Relaxed structures: Pnnm RuSb2(110) on Cmc21 Si2N2O(010)

3 cells of RuSb2(110) on 2 of Si2N2O(010), with [1-10] along [100]; the film is strained by +1.0% and −1.0% in the plane and +0.2% along its normal. The learned potential PET-MAD placed the film on the substrate, for up to three pairs of terminations. DFT then relaxed up to 6 Å on each side of the interface, with the rest of the substrate held and the rest of the film rigid, and the same atoms of each slab alone.

The interface (56 N, 28 O, 30 Ru, 60 Sb and 56 Si atoms), relaxed in r2SCAN+rVV10:
230
Lattice="0 8.8743 0 -9.6977 0 0 0 0 56" pbc="T T F"
O -6.757 0.002 7.527
O -1.908 0.002 7.527
N -8.96 1.727 8.07
N -4.111 1.727 8.07
N -8.959 7.149 8.071
N -4.11 7.149 8.071
Si -7.415 1.341 8.201
Si -2.566 1.341 8.201
Si -7.413 7.535 8.197
Si -2.564 7.535 8.197
N -6.498 1.956 9.444
N -1.649 1.956 9.444
N -6.497 6.92 9.443
N -1.649 6.92 9.443
Si -9.667 1.547 9.578
Si -4.818 1.547 9.578
Si -9.666 7.331 9.579
Si -4.817 7.331 9.579
O -9.58 0.002 10.139
O -4.731 0.002 10.139
O -6.981 4.438 10.331
O -2.132 4.438 10.331
Si -7.281 2.892 10.684
Si -2.432 2.892 10.684
Si -7.281 5.984 10.685
Si -2.433 5.984 10.685
N -8.947 2.534 10.812
N -4.098 2.534 10.812
N -8.948 6.344 10.813
N -4.099 6.344 10.813
N -6.524 2.513 12.182
N -1.675 2.513 12.182
N -6.523 6.363 12.181
N -1.674 6.363 12.181
Si -4.849 2.872 12.326
Si 0 2.872 12.326
Si -4.849 6.002 12.327
Si 0 6.002 12.327
O -9.451 4.437 12.683
O -4.603 4.437 12.683
O -7.019 0 13.067
O -2.17 0 13.067
Si -7.274 1.568 13.408
Si -2.425 1.568 13.408
Si -7.274 7.306 13.408
Si -2.425 7.306 13.408
N -8.948 1.93 13.555
N -4.1 1.93 13.555
N -8.948 6.944 13.555
N -4.1 6.944 13.555
N -6.524 1.93 14.92
N -1.675 1.93 14.92
N -6.524 6.944 14.92
N -1.675 6.944 14.92
Si -4.85 1.568 15.068
Si -0.001 1.568 15.068
Si -4.85 7.306 15.068
Si -0.001 7.306 15.068
O -9.443 0 15.408
O -4.594 0 15.408
O -7.019 4.437 15.812
O -2.17 4.437 15.812
Si -7.274 2.869 16.152
Si -2.425 2.869 16.152
Si -7.274 6.005 16.152
Si -2.425 6.005 16.152
N -8.948 2.507 16.3
N -4.1 2.507 16.3
N -8.948 6.367 16.3
N -4.1 6.367 16.3
N -6.524 2.507 17.665
N -1.675 2.507 17.665
N -6.524 6.367 17.665
N -1.675 6.367 17.665
Si -4.85 2.869 17.813
Si -0.001 2.869 17.813
Si -4.85 6.005 17.813
Si -0.001 6.005 17.813
O -9.443 4.437 18.153
O -4.594 4.437 18.153
O -7.019 0 18.557
O -2.17 0 18.557
Si -7.274 1.568 18.897
Si -2.425 1.568 18.897
Si -7.274 7.306 18.897
Si -2.425 7.306 18.897
N -8.948 1.93 19.045
N -4.1 1.93 19.045
N -8.948 6.944 19.045
N -4.1 6.944 19.045
N -6.524 1.93 20.41
N -1.675 1.93 20.41
N -6.524 6.944 20.41
N -1.675 6.944 20.41
Si -4.85 1.568 20.557
Si -0.001 1.568 20.557
Si -4.85 7.306 20.557
Si -0.001 7.306 20.557
O -9.441 0.002 20.903
O -4.591 0.001 20.905
O -2.163 4.449 21.277
O -7.005 4.458 21.299
Si -7.275 2.891 21.615
Si -2.431 2.887 21.632
Si -2.419 6.009 21.647
N -8.956 2.552 21.737
Si -7.268 6.021 21.674
N -4.105 2.531 21.777
N -8.943 6.389 21.818
N -4.101 6.359 21.788
N -6.516 2.484 23.109
N -1.702 2.573 23.163
Si -0.018 2.875 23.239
N -6.528 6.321 23.216
N -1.656 6.375 23.162
Si -4.853 2.889 23.286
Si -9.682 5.987 23.329
Si -4.847 6.016 23.306
O -9.395 4.414 23.628
O -4.576 4.45 23.675
O -2.208 0.073 23.918
O -7.063 8.778 23.991
Si -7.288 1.487 24.289
Si -2.408 1.608 24.423
N -8.977 1.82 24.363
Si -2.406 7.383 24.355
N -4.099 1.968 24.544
N -4.096 7.04 24.472
Si -7.236 7.239 24.518
N -8.914 6.817 24.647
N -6.654 1.885 25.801
Si -9.662 1.442 25.876
N -1.598 1.868 25.944
N -1.756 7.158 25.892
Si -5.015 1.633 25.959
N -6.38 7.001 26.02
Si -0.108 7.32 26.032
Si -4.73 7.424 26.009
O -9.201 8.839 26.353
O -4.549 0.151 26.517
Sb -1.528 3.991 26.703
Sb -8.163 2.966 27.27
Sb -4.729 3.517 27.595
Sb -3.16 6.748 27.976
Sb -6.575 6.734 28.184
Sb -9.64 6.649 28.445
Ru -6.723 4.218 28.918
Ru -2.842 4.3 28.936
Ru -0.004 4.2 29.033
Ru -4.87 8.673 28.993
Ru -1.564 8.612 29.105
Ru -8.102 8.669 29.106
Sb -3.145 1.739 29.735
Sb -6.462 1.716 29.793
Sb -0.045 1.716 29.811
Sb -4.814 4.776 30.847
Sb -8.095 4.781 31.043
Sb -1.556 4.782 31.072
Sb -8.051 7.634 31.431
Sb -4.837 7.626 31.351
Sb -1.61 7.621 31.428
Sb -9.678 1.827 32.651
Sb -6.446 1.827 32.651
Sb -3.213 1.827 32.651
Ru -8.062 3.77 33.442
Ru -4.83 3.77 33.442
Ru -1.597 3.77 33.442
Ru -9.679 8.207 33.442
Ru -6.446 8.207 33.442
Ru -3.214 8.207 33.442
Sb -9.679 5.714 34.232
Sb -6.446 5.714 34.232
Sb -3.214 5.714 34.232
Sb -8.062 8.748 35.486
Sb -4.83 8.748 35.486
Sb -1.597 8.748 35.486
Sb -8.062 2.715 35.858
Sb -4.83 2.715 35.858
Sb -1.597 2.715 35.858
Sb -9.678 5.749 37.111
Sb -6.446 5.749 37.111
Sb -3.213 5.749 37.111
Ru -9.679 3.256 37.902
Ru -6.446 3.256 37.902
Ru -3.214 3.256 37.902
Ru -8.062 7.693 37.902
Ru -4.83 7.693 37.902
Ru -1.597 7.693 37.902
Sb -9.679 0.762 38.692
Sb -6.446 0.762 38.692
Sb -3.214 0.762 38.692
Sb -8.062 3.796 39.946
Sb -4.83 3.796 39.946
Sb -1.597 3.796 39.946
Sb -8.062 6.638 40.318
Sb -4.83 6.638 40.318
Sb -1.597 6.638 40.318
Sb -9.678 0.797 41.571
Sb -6.446 0.797 41.571
Sb -3.213 0.797 41.571
Ru -8.062 2.741 42.362
Ru -4.83 2.741 42.362
Ru -1.597 2.741 42.362
Ru -9.679 7.178 42.362
Ru -6.446 7.178 42.362
Ru -3.214 7.178 42.362
Sb -9.679 4.685 43.152
Sb -6.446 4.685 43.152
Sb -3.214 4.685 43.152
Sb -8.062 7.757 44.418
Sb -4.829 7.757 44.418
Sb -1.597 7.757 44.418
Sb -8.06 1.722 44.824
Sb -4.828 1.722 44.824
Sb -1.595 1.722 44.824
Sb -9.676 4.791 45.959
Sb -6.443 4.791 45.959
Sb -3.21 4.791 45.959
Ru -8.062 6.682 46.803
Ru -4.829 6.682 46.803
Ru -1.596 6.682 46.803
Ru -9.679 2.281 46.877
Ru -6.446 2.281 46.877
Ru -3.213 2.281 46.877
Sb -9.676 8.632 47.558
Sb -6.444 8.632 47.558
Sb -3.211 8.632 47.558
Sb -8.06 3.771 48.478
Sb -4.828 3.771 48.478
Sb -1.595 3.771 48.478

The strained slab of Pnnm RuSb2(110) alone (30 Ru and 60 Sb atoms), relaxed in r2SCAN+rVV10:
90
Lattice="0 8.8743 0 -9.6977 0 0 0 0 34.56" pbc="T T F"
Sb -7.96 2.735 6.772
Sb -4.727 2.734 6.772
Sb -1.495 2.735 6.771
Sb -9.576 6.794 7.572
Sb -6.344 6.794 7.571
Sb -3.111 6.794 7.571
Ru -9.576 4.257 8.304
Ru -6.344 4.257 8.304
Ru -3.111 4.257 8.304
Ru -7.96 8.751 8.367
Ru -4.728 8.751 8.367
Ru -1.495 8.75 8.367
Sb -9.576 1.746 9.236
Sb -6.344 1.746 9.236
Sb -3.111 1.746 9.236
Sb -7.96 4.809 10.359
Sb -4.727 4.809 10.359
Sb -1.495 4.809 10.359
Sb -7.96 7.658 10.755
Sb -4.728 7.658 10.755
Sb -1.495 7.658 10.755
Sb -9.576 1.84 12.03
Sb -6.344 1.84 12.03
Sb -3.111 1.84 12.03
Ru -7.96 3.783 12.82
Ru -4.728 3.783 12.82
Ru -1.495 3.783 12.82
Ru -9.577 8.221 12.82
Ru -6.344 8.221 12.82
Ru -3.112 8.221 12.82
Sb -9.577 5.727 13.61
Sb -6.344 5.727 13.61
Sb -3.111 5.727 13.61
Sb -7.96 8.761 14.864
Sb -4.728 8.761 14.864
Sb -1.495 8.761 14.864
Sb -7.96 2.728 15.236
Sb -4.728 2.728 15.236
Sb -1.495 2.728 15.236
Sb -9.576 5.762 16.49
Sb -6.344 5.762 16.49
Sb -3.111 5.762 16.49
Ru -9.577 3.269 17.28
Ru -6.344 3.269 17.28
Ru -3.112 3.269 17.28
Ru -7.96 7.706 17.28
Ru -4.728 7.706 17.28
Ru -1.495 7.706 17.28
Sb -9.577 0.775 18.07
Sb -6.344 0.775 18.07
Sb -3.111 0.775 18.07
Sb -7.96 3.809 19.324
Sb -4.728 3.809 19.324
Sb -1.495 3.809 19.324
Sb -7.96 6.651 19.696
Sb -4.728 6.651 19.696
Sb -1.495 6.651 19.696
Sb -9.576 0.81 20.95
Sb -6.344 0.81 20.95
Sb -3.111 0.81 20.95
Ru -7.96 2.754 21.74
Ru -4.728 2.754 21.74
Ru -1.495 2.754 21.74
Ru -9.577 7.191 21.74
Ru -6.344 7.191 21.74
Ru -3.112 7.191 21.74
Sb -9.577 4.698 22.53
Sb -6.344 4.698 22.53
Sb -3.111 4.698 22.53
Sb -7.96 7.77 23.797
Sb -4.727 7.77 23.797
Sb -1.495 7.77 23.797
Sb -7.958 1.735 24.202
Sb -4.726 1.735 24.202
Sb -1.493 1.735 24.202
Sb -9.573 4.804 25.337
Sb -6.341 4.804 25.337
Sb -3.108 4.804 25.337
Ru -7.959 6.695 26.182
Ru -4.727 6.695 26.182
Ru -1.494 6.695 26.182
Ru -9.576 2.294 26.255
Ru -6.344 2.294 26.255
Ru -3.111 2.294 26.255
Sb -9.574 8.645 26.936
Sb -6.341 8.645 26.936
Sb -3.109 8.645 26.936
Sb -7.958 3.784 27.856
Sb -4.726 3.784 27.856
Sb -1.493 3.784 27.856

The interface (56 N, 28 O, 30 Ru, 60 Sb and 56 Si atoms), relaxed in r2SCAN+rVV10:
230
Lattice="0 8.8743 0 -9.6977 0 0 0 0 53.76" pbc="T T F"
N -6.551 2.575 6.588
N -1.703 2.575 6.588
O -9.278 4.437 6.572
O -4.429 4.437 6.572
N -6.549 6.303 6.583
N -1.7 6.303 6.583
Si -5.048 2.983 6.944
Si -0.199 2.983 6.944
Si -5.047 5.891 6.943
Si -0.198 5.891 6.943
O -7.172 0.001 7.48
O -2.323 0.001 7.48
Si -7.256 7.27 7.75
Si -2.407 7.27 7.75
Si -7.257 1.605 7.751
Si -2.408 1.605 7.751
N -8.926 2.058 7.968
N -4.077 2.058 7.968
N -8.926 6.817 7.966
N -4.077 6.817 7.966
N -6.528 1.896 9.335
N -1.68 1.896 9.335
N -6.528 6.978 9.335
N -1.679 6.978 9.335
Si -4.851 1.571 9.463
Si -0.002 1.571 9.463
Si -4.85 7.303 9.461
Si -0.001 7.303 9.461
O -9.392 0 9.705
O -4.543 0 9.705
O -7.032 4.436 10.205
O -2.184 4.436 10.205
Si -7.271 2.857 10.549
Si -2.422 2.857 10.549
Si -7.271 6.016 10.549
Si -2.422 6.016 10.549
N -8.947 2.496 10.705
N -4.098 2.496 10.705
N -8.947 6.38 10.705
N -4.098 6.38 10.705
N -6.524 2.507 12.066
N -1.675 2.507 12.066
N -6.524 6.367 12.066
N -1.675 6.367 12.066
Si -4.85 2.869 12.214
Si -0.001 2.869 12.214
Si -4.85 6.005 12.214
Si -0.001 6.005 12.214
O -9.443 4.437 12.554
O -4.594 4.437 12.554
O -7.019 0 12.958
O -2.17 0 12.958
Si -7.274 1.568 13.298
Si -2.425 1.568 13.298
Si -7.274 7.306 13.298
Si -2.425 7.306 13.298
N -8.948 1.93 13.446
N -4.1 1.93 13.446
N -8.948 6.944 13.446
N -4.1 6.944 13.446
N -6.524 1.93 14.811
N -1.675 1.93 14.811
N -6.524 6.944 14.811
N -1.675 6.944 14.811
Si -4.85 1.568 14.958
Si -0.001 1.568 14.958
Si -4.85 7.306 14.958
Si -0.001 7.306 14.958
O -9.443 0 15.299
O -4.594 0 15.299
O -7.019 4.437 15.703
O -2.17 4.437 15.703
Si -7.274 2.869 16.043
Si -2.425 2.869 16.043
Si -7.274 6.005 16.043
Si -2.425 6.005 16.043
N -8.948 2.507 16.191
N -4.1 2.507 16.191
N -8.948 6.367 16.191
N -4.1 6.367 16.191
N -6.524 2.507 17.555
N -1.675 2.507 17.555
N -6.524 6.367 17.555
N -1.675 6.367 17.555
Si -4.85 2.869 17.703
Si -0.001 2.869 17.703
Si -4.85 6.005 17.703
Si -0.001 6.005 17.703
O -9.443 4.437 18.043
O -4.594 4.437 18.043
O -7.019 0 18.447
O -2.17 0 18.447
Si -7.274 1.568 18.788
Si -2.425 1.568 18.788
Si -7.274 7.306 18.788
Si -2.425 7.306 18.788
N -8.948 1.93 18.935
N -4.1 1.93 18.935
N -8.948 6.944 18.935
N -4.1 6.944 18.935
N -6.529 1.953 20.283
N -1.676 1.962 20.288
N -1.674 6.932 20.303
N -6.514 6.964 20.323
Si -4.856 1.584 20.434
Si -0.013 1.558 20.431
Si -9.693 7.297 20.452
Si -4.839 7.322 20.473
O -4.585 0.025 20.793
O -9.466 8.871 20.782
O -7.035 4.475 21.22
O -2.14 4.472 21.331
Si -7.294 2.898 21.498
Si -2.429 2.885 21.531
N -4.107 2.582 21.608
Si -7.233 6.048 21.601
Si -2.43 6.06 21.588
N -8.96 2.486 21.664
N -8.919 6.394 21.698
N -4.097 6.43 21.759
N -1.689 2.368 23.027
N -6.528 2.505 22.972
Si -4.866 2.896 23.116
N -6.482 6.407 23.149
N -1.645 6.532 23.053
Si -0.028 2.804 23.166
Si -0.01 6.044 23.189
Si -4.788 6.061 23.337
O -9.637 4.415 23.447
O -4.594 4.445 23.541
O -7.228 8.86 23.998
Si -7.26 1.584 24.234
Si -2.559 1.613 24.32
N -4.226 1.841 24.278
Si -7.386 7.27 24.381
Si -2.307 7.316 24.444
O -2.081 0.076 24.472
N -8.854 2.179 24.515
N -8.983 6.749 24.514
N -3.95 6.872 24.622
Sb -8.549 3.92 25.731
Sb -5.494 2.101 26.056
Sb -2.27 3.371 26.216
Sb -0.702 6.82 26.557
Sb -4.073 6.742 26.832
Sb -7.029 6.851 26.9
Ru -4.21 4.157 27.593
Ru -0.446 4.338 27.599
Ru -7.11 4.285 27.726
Ru -2.349 8.689 27.741
Ru -8.739 8.684 27.761
Ru -5.49 8.838 27.795
Sb -0.64 1.767 28.449
Sb -7.218 1.787 28.562
Sb -3.853 1.769 28.606
Sb -2.318 4.802 29.553
Sb -8.725 4.845 29.705
Sb -5.521 4.841 29.747
Sb -2.292 7.647 30.078
Sb -8.751 7.681 30.102
Sb -5.511 7.7 30.119
Sb -7.13 1.873 31.36
Sb -3.898 1.873 31.36
Sb -0.665 1.873 31.36
Ru -8.747 3.817 32.15
Ru -5.514 3.817 32.15
Ru -2.282 3.817 32.15
Ru -7.131 8.254 32.15
Ru -3.898 8.254 32.15
Ru -0.665 8.254 32.15
Sb -7.13 5.76 32.94
Sb -3.898 5.76 32.94
Sb -0.665 5.76 32.94
Sb -8.747 8.794 34.194
Sb -5.514 8.794 34.194
Sb -2.281 8.794 34.194
Sb -8.747 2.761 34.566
Sb -5.514 2.761 34.566
Sb -2.282 2.761 34.566
Sb -7.13 5.795 35.82
Sb -3.898 5.795 35.82
Sb -0.665 5.795 35.82
Ru -7.131 3.302 36.61
Ru -3.898 3.302 36.61
Ru -0.665 3.302 36.61
Ru -8.747 7.739 36.61
Ru -5.514 7.739 36.61
Ru -2.282 7.739 36.61
Sb -7.13 0.808 37.4
Sb -3.898 0.808 37.4
Sb -0.665 0.808 37.4
Sb -8.747 3.842 38.654
Sb -5.514 3.842 38.654
Sb -2.281 3.842 38.654
Sb -8.747 6.684 39.026
Sb -5.514 6.684 39.026
Sb -2.282 6.684 39.026
Sb -7.13 0.844 40.279
Sb -3.898 0.844 40.279
Sb -0.665 0.844 40.279
Ru -8.747 2.787 41.07
Ru -5.514 2.787 41.07
Ru -2.282 2.787 41.07
Ru -7.131 7.224 41.07
Ru -3.898 7.224 41.07
Ru -0.665 7.224 41.07
Sb -7.13 4.731 41.86
Sb -3.898 4.731 41.86
Sb -0.665 4.731 41.86
Sb -8.746 7.803 43.126
Sb -5.514 7.803 43.126
Sb -2.281 7.803 43.126
Sb -8.745 1.768 43.532
Sb -5.512 1.768 43.532
Sb -2.279 1.768 43.532
Sb -7.127 4.837 44.667
Sb -3.895 4.837 44.667
Sb -0.662 4.837 44.667
Ru -8.746 6.728 45.512
Ru -5.513 6.728 45.512
Ru -2.281 6.728 45.512
Ru -7.13 2.327 45.585
Ru -3.898 2.327 45.585
Ru -0.665 2.327 45.585
Sb -7.128 8.678 46.266
Sb -3.895 8.678 46.266
Sb -0.663 8.678 46.266
Sb -8.745 3.817 47.186
Sb -5.512 3.817 47.186
Sb -2.28 3.817 47.186
